Relaxed structures from a DFT study of these cases:
- tetrakis(dimethylamido)hafnium adsorbed on a full inhibitor layer of methanesulfonic acid (bound by MeSO3H + OH* → CH3SO3* + H2O; 3.4 per nm²), less one molecule per cell, on amorphous SiO2 with 4.1 OH per nm²
- the reaction O-H* + Hf(NMe2)4 → O-Hf(NMe2)3* + HNMe2 (Hf(NMe2)4 = tetrakis(dimethylamido)hafnium) at a full inhibitor layer of methanesulfonic acid (bound by MeSO3H + OH* → CH3SO3* + H2O; 3.4 per nm²) on amorphous SiO2 with 4.1 OH per nm²
- the reaction O-H* + Hf(NMe2)4 → O-Hf(NMe2)3* + HNMe2 (Hf(NMe2)4 = tetrakis(dimethylamido)hafnium) at a full inhibitor layer of methanesulfonic acid (bound by MeSO3H + OH* → CH3SO3* + H2O; 3.4 per nm²), less one molecule per cell, on amorphous SiO2 with 4.1 OH per nm²
- the reaction [CH3O3S]* + Hf(NMe2)4 → NMe2* + [CH3O3S]Hf(NMe2)3 (Hf(NMe2)4 = tetrakis(dimethylamido)hafnium) at a full inhibitor layer of methanesulfonic acid (bound by MeSO3H + OH* → CH3SO3* + H2O; 3.4 per nm²) on amorphous SiO2 with 4.1 OH per nm²
- tetrakis(dimethylamido)hafnium adsorbed on a full inhibitor layer of methanesulfonic acid (bound by MeSO3H + OH* → CH3SO3* + H2O; 3.4 per nm²) on amorphous SiO2 with 4.1 OH per nm²
- the reaction [CH3O3S]* + Hf(NMe2)4 → NMe2* + [CH3O3S]Hf(NMe2)3 (Hf(NMe2)4 = tetrakis(dimethylamido)hafnium) at a full inhibitor layer of methanesulfonic acid (bound by MeSO3H + OH* → CH3SO3* + H2O; 3.4 per nm²), less one molecule per cell, on amorphous SiO2 with 4.1 OH per nm²

They can include metastable forms and reference structures, such as a clean host or a free molecule. Learned potentials proposed many of the starting structures, and made any amorphous part.

A slab (C4H20O68S4Si29), relaxed in r2SCAN+rVV10 with the first 34 atoms held:
125
Lattice="12.0481 0 0 -0.1842 12.0409 0 0 0 27.5" pbc="T T F"
H 6.495 8.504 6
H 1.397 2.37 6.221
H 5.891 4.253 6.189
H 11.44 11.547 6.235
O 0.269 11.591 6.618
O 0.771 2.226 6.933
O 8.161 3.645 7.092
H 10.633 4.226 7.212
Si 6.606 3.958 7.436
Si 6.571 8.685 7.449
Si 0.771 0.764 7.654
O 7.192 10.182 7.743
H 2.94 4.14 7.884
Si 9.444 3.98 8.027
O 5.941 2.668 8.148
O 7.549 7.546 8.092
O 5.076 8.57 8.086
O 2.237 0.405 8.21
O 6.488 5.182 8.481
O 9.145 0.083 8.704
O 11.695 0.874 8.784
O 9.067 5.368 8.81
O 3.884 10.753 8.875
O 9.703 2.679 8.951
Si 7.654 6.183 8.968
Si 7.948 10.878 9
Si 3.326 0.06 9.347
Si 10.2 1.178 9.301
Si 4.285 9.267 9.312
O 8.806 9.659 9.647
O 2.968 8.441 9.835
O 6.863 11.426 10.101
O 5.329 9.28 10.562
O 2.308 11.819 10.685
Si 2.998 4.301 9.335
O 2.99 5.896 9.481
O 4.468 1.166 9.659
Si 5.355 2.519 9.657
O 4.368 3.745 9.987
O 1.785 3.617 10.169
O 7.355 6.444 10.537
Si 2.848 7.03 10.59
O 6.547 2.643 10.753
O 10.354 1.095 10.903
Si 9.211 9.49 11.208
O 1.416 6.81 11.332
O 10.705 10.031 11.414
O 11.745 3.269 11.616
O 4.137 7.035 11.591
Si 1.314 3.325 11.695
O 9.044 7.979 11.746
Si 7.103 11.482 11.715
O 9.054 3.16 11.76
Si 10.461 2.345 11.942
Si 4.986 8.401 11.917
O 7.925 0.875 12.048
Si 7.601 2.452 11.964
Si 7.711 7.084 11.976
Si 2.028 0.313 12.134
O 8.192 10.367 12.086
O 2.011 1.946 12.219
O 0.326 11.878 12.338
O 6.421 7.939 12.499
O 1.724 4.589 12.67
Si 11.438 10.635 12.717
O 5.875 11.278 12.746
Si 1.196 6.128 12.792
O 3.997 9.244 12.876
O 8.057 5.976 13.094
O 0.331 9.407 13.2
O 2.776 11.635 13.248
O 10.736 1.764 13.42
O 7.03 2.851 13.428
O 11.74 6.107 13.436
O 1.929 7.206 13.787
O 10.334 11.205 13.775
Si 3.398 10.307 13.95
H 5.084 6.321 14.246
Si 1.153 8.565 14.305
Si 10.179 0.629 14.416
Si 5.957 11.361 14.409
O 9.196 4.073 14.499
Si 8.635 5.567 14.539
O 6.117 0.872 14.822
O 8.677 1.08 14.756
Si 7.307 1.947 14.765
O 2.288 9.548 14.873
O 4.583 10.709 14.945
Si 11.382 6.586 14.963
O 7.254 10.64 15.013
H 9.954 3.783 15.053
O 9.788 6.576 15.1
H 7.22 9.674 15.138
C 4.959 6.444 15.32
O -0.003 8.024 15.315
O 7.071 8.002 15.336
H 4.276 7.264 15.539
O 7.388 5.624 15.635
O 11.031 0.566 15.824
O 11.377 3.349 15.814
H 4.634 5.517 15.793
S 6.508 6.869 16.03
O 7.209 2.895 16.088
O 0.115 5.626 16.065
H 1.976 3.684 16.673
S 11.765 4.299 16.832
O 5.087 3.632 17.04
H 8.954 10.932 17.078
S 10.626 0.683 17.355
S 6.251 2.853 17.364
O 6.4 6.902 17.449
H 10.637 10.38 17.414
O 9.542 1.603 17.503
C 1.27 3.826 17.488
C 9.855 11.093 17.67
O 6.088 1.502 17.794
O 10.836 4.628 17.861
H 1.088 2.885 18.007
O 11.85 0.908 18.058
H 7.408 4.746 18.127
H 1.603 4.599 18.176
C 7.268 3.732 18.493
H 8.211 3.199 18.582
H 9.625 11.05 18.733
H 6.726 3.741 19.437

A slab (C12H44HfN4O68S4Si29), relaxed in r2SCAN+rVV10 with the first 34 atoms held:
162
Lattice="12.0481 0 0 -0.1842 12.0409 0 0 0 30" pbc="T T F"
H 6.495 8.504 6
H 1.397 2.37 6.221
H 5.891 4.253 6.189
H 11.44 11.547 6.236
O 0.269 11.591 6.618
O 0.771 2.226 6.933
O 8.161 3.645 7.092
H 10.633 4.226 7.212
Si 6.606 3.958 7.436
Si 6.571 8.685 7.449
Si 0.771 0.764 7.654
O 7.192 10.182 7.744
H 2.94 4.14 7.884
Si 9.444 3.98 8.027
O 5.941 2.668 8.148
O 7.549 7.546 8.092
O 5.076 8.57 8.086
O 2.237 0.405 8.21
O 6.488 5.182 8.481
O 9.145 0.083 8.704
O 11.695 0.874 8.784
O 9.067 5.368 8.81
O 3.884 10.753 8.875
O 9.703 2.679 8.951
Si 7.654 6.183 8.968
Si 7.948 10.878 9.001
Si 3.326 0.06 9.346
Si 10.2 1.178 9.301
Si 4.285 9.267 9.312
O 8.806 9.659 9.647
O 2.968 8.441 9.835
O 6.863 11.426 10.101
O 5.329 9.28 10.562
O 2.308 11.819 10.685
Si 2.98 4.307 9.345
O 2.909 5.896 9.547
O 4.463 1.176 9.665
Si 5.351 2.532 9.666
O 4.371 3.77 9.977
O 1.791 3.57 10.168
O 7.308 6.48 10.509
Si 2.81 7.049 10.649
O 6.517 2.658 10.808
O 10.385 1.1 10.897
Si 9.238 9.493 11.201
O 10.74 10.006 11.42
O 1.423 6.825 11.485
O 11.761 3.32 11.644
O 4.133 7.055 11.611
O 9.071 3.164 11.705
Si 1.338 3.338 11.713
O 9.043 7.981 11.719
Si 7.127 11.479 11.712
Si 10.485 2.365 11.912
Si 7.69 7.116 11.934
Si 4.983 8.42 11.926
O 7.932 0.88 12.049
Si 7.629 2.459 11.973
Si 2.048 0.312 12.139
O 8.244 10.394 12.082
O 1.996 1.938 12.232
O 0.382 11.802 12.387
O 6.431 7.98 12.497
O 1.849 4.582 12.657
Si 11.489 10.555 12.741
O 5.914 11.253 12.755
O 4.005 9.28 12.882
O 8.017 5.943 12.981
Si 1.314 6.096 12.966
O 0.325 9.29 13.223
O 2.856 11.703 13.241
O 10.747 1.751 13.371
O 7.2 2.84 13.502
O -0.072 5.94 13.826
O 10.414 11.152 13.82
O 2.074 7.241 13.863
Si 3.423 10.355 13.949
H 5.453 5.55 13.961
O 9.56 4.226 14.286
Si 8.818 5.653 14.342
Si 10.318 0.608 14.403
H 10.516 4.11 14.371
Si 1.221 8.555 14.358
Si 6.007 11.3 14.416
H 3.113 2.414 14.739
O 6.249 0.813 14.833
O 8.806 0.962 14.814
Si 7.461 1.861 14.787
O 9.811 6.861 14.76
O 2.275 9.658 14.859
O 0.483 3.354 14.973
C 5.151 5.634 15.004
O 7.248 10.47 15.001
O 4.598 10.745 14.961
H 4.256 6.249 15.094
H 7.127 9.515 15.137
Si 11.373 6.636 15.208
O 6.686 7.731 15.352
O 0.14 8.029 15.441
H 4.987 4.657 15.457
O 7.667 5.496 15.523
O 11.281 0.715 15.731
C 2.717 2.267 15.743
H 2.236 1.292 15.828
S 6.449 6.419 15.896
S 1.467 3.467 16.024
O 7.41 2.795 16.134
O 2.122 4.816 16.09
H 3.492 2.383 16.5
H 10.769 3.879 16.477
H 10.386 10.205 16.622
H 3.026 8.187 16.658
N 11.346 5.916 16.804
H 8.893 11.205 16.78
H 9.426 4.976 16.884
C 10.479 4.743 17.06
H 3.659 6.597 17.141
C 9.866 10.963 17.206
S 11.049 0.376 17.271
O 6.256 6.276 17.302
O 0.948 3.244 17.392
S 6.789 2.316 17.535
O 5.425 2.751 17.547
H 9.773 7.219 17.487
C 3.226 7.531 17.515
H 11.423 7.889 17.631
O 7.095 0.931 17.725
C 10.824 6.989 17.711
O 0.289 0.052 17.791
O 10.286 1.443 17.842
H 10.586 4.485 18.11
H 4.01 8.012 18.117
H 1.244 9.22 18.136
H 9.748 10.635 18.238
Hf 1.619 5.269 18.296
N 2.035 7.262 18.303
H 7.56 4.353 18.383
H 8.779 3.014 18.525
C 7.737 3.306 18.627
H 10.887 6.608 18.732
C 1.532 8.478 18.897
N 3.243 4.516 19.235
H 11.433 3.019 19.337
H 4.527 6.182 19.318
H 2.239 2.666 19.465
H 5.332 4.621 19.453
H 0.66 8.28 19.523
H 2.295 8.957 19.529
H 3.995 2.58 19.612
H 7.37 3.079 19.628
C 4.428 5.179 19.727
C 3.117 3.197 19.838
N 0.291 4.859 19.788
C 11.528 3.725 20.161
H 10.515 4.029 20.475
H 1.337 6.454 20.703
H 4.407 5.257 20.826
H 3.03 3.27 20.933
C 0.59 5.69 20.944
H 11.972 3.186 21.012
H 11.745 6.215 21.318
H 0.996 5.092 21.773

A slab (C5H23NO65S3Si29), relaxed in r2SCAN+rVV10 with the first 34 atoms held:
126
Lattice="12.0481 0 0 -0.1842 12.0409 0 0 0 30" pbc="T T F"
H 6.495 8.504 6
H 1.397 2.37 6.221
H 5.891 4.253 6.189
H 11.44 11.547 6.235
O 0.269 11.591 6.618
O 0.771 2.226 6.933
O 8.161 3.645 7.092
H 10.633 4.226 7.212
Si 6.606 3.958 7.436
Si 6.571 8.685 7.449
Si 0.771 0.764 7.654
O 7.192 10.182 7.744
H 2.94 4.14 7.884
Si 9.444 3.98 8.027
O 5.941 2.668 8.148
O 7.549 7.546 8.092
O 5.076 8.57 8.086
O 2.237 0.405 8.21
O 6.488 5.182 8.481
O 9.145 0.083 8.704
O 11.695 0.874 8.784
O 9.067 5.368 8.81
O 3.884 10.753 8.875
O 9.703 2.679 8.951
Si 7.654 6.183 8.968
Si 7.948 10.878 9.001
Si 3.326 0.06 9.346
Si 10.2 1.178 9.301
Si 4.285 9.267 9.312
O 8.806 9.659 9.647
O 2.968 8.441 9.835
O 6.863 11.426 10.101
O 5.329 9.28 10.562
O 2.308 11.819 10.685
Si 3.013 4.299 9.333
O 3.003 5.892 9.479
O 4.474 1.165 9.663
Si 5.364 2.516 9.661
O 4.384 3.746 9.992
O 1.804 3.589 10.153
O 7.332 6.445 10.53
Si 2.846 7.027 10.589
O 6.565 2.642 10.764
O 10.339 1.077 10.903
Si 9.211 9.481 11.211
O 1.41 6.801 11.311
O 10.7 10.017 11.449
O 11.761 3.241 11.594
O 4.135 7.035 11.59
Si 1.335 3.313 11.682
O 9.029 7.967 11.728
Si 7.098 11.465 11.716
Si 10.499 2.306 11.94
O 9.082 3.148 11.851
Si 4.966 8.411 11.92
Si 7.604 2.428 11.983
Si 7.676 7.106 11.962
Si 2.017 0.291 12.14
O 7.93 0.859 12.057
O 8.19 10.36 12.088
O 2.003 1.926 12.222
O 0.317 11.846 12.34
O 6.412 7.981 12.491
O 1.735 4.584 12.638
O 5.865 11.277 12.741
Si 1.181 6.122 12.776
Si 11.435 10.605 12.761
O 3.973 9.25 12.871
O 7.962 5.998 13.093
O 0.295 9.376 13.275
O 2.749 11.612 13.261
O 10.753 1.766 13.434
O 11.721 6.094 13.382
O 7.085 2.841 13.464
H 9.269 3.86 13.623
O 1.934 7.191 13.759
O 10.346 11.212 13.82
Si 3.365 10.282 13.969
H 5.075 5.862 14.288
Si 1.135 8.505 14.357
Si 5.938 11.328 14.406
Si 10.215 0.637 14.454
O 9.294 4.239 14.513
Si 8.63 5.711 14.534
H 0.075 3.757 14.576
O 6.138 0.839 14.83
O 8.703 1.066 14.795
Si 7.322 1.916 14.799
O 2.274 9.509 14.894
O 4.555 10.712 14.947
Si 11.366 6.481 14.96
O 9.755 6.782 14.964
O 7.224 10.571 14.995
H 7.132 9.617 15.165
C 4.916 5.968 15.362
O 0.031 7.909 15.374
O 6.625 7.946 15.362
H 4.073 6.63 15.557
C 0.089 3.897 15.654
O 7.46 5.685 15.705
O 11.085 0.654 15.847
H 4.775 5.002 15.848
H 1.047 3.535 16.041
N -0.078 5.303 15.991
O 7.205 2.894 16.098
H 11.336 3.294 16.085
S 6.335 6.726 16.071
H 8.573 11.491 16.94
O 5.097 3.087 17.309
S 10.644 0.804 17.382
C -0.01 5.547 17.427
H 10.031 10.54 17.417
O 9.848 1.991 17.497
S 6.43 2.593 17.473
O 6.224 6.748 17.491
H 11.934 6.61 17.644
C 9.434 11.43 17.607
O 6.651 1.224 17.824
H 0.956 5.215 17.82
H 11.254 4.998 17.959
O 11.843 0.671 18.136
H 7.187 4.679 18.231
H 8.37 3.342 18.532
C 7.327 3.648 18.551
H 9.1 11.459 18.643
H 6.89 3.494 19.537
